Relaxed structures from a DFT study of gaseous TaF3; name: tantalum trifluoride

They can include metastable forms and fragments. An ion may have rearranged or come apart. Learned potentials proposed many of the starting structures.

The neutral form of TaF3 (3 F and 1 Ta atoms, singlet), relaxed in ωB97X-D3(BJ):
4
pbc="F F F"
Ta 0 0 0.002
F 0.415 -1.795 0.11
F -1.668 0.526 -0.584
F 1.253 1.269 0.472

The cation of TaF3 (3 F and 1 Ta atoms, charge +1, doublet), relaxed in ωB97X-D3(BJ):
4
pbc="F F F"
Ta 0.004 0 -0.008
F 0.395 -1.762 0.125
F -1.62 0.522 -0.614
F 1.221 1.24 0.497

The anion of TaF3 (3 F and 1 Ta atoms, charge -1, doublet), relaxed in ωB97X-D3(BJ):
4
pbc="F F F"
Ta -0.172 -0.18 -0.066
F 0.755 -1.826 0.222
F -1.704 0.831 -0.597
F 1.121 1.175 0.44
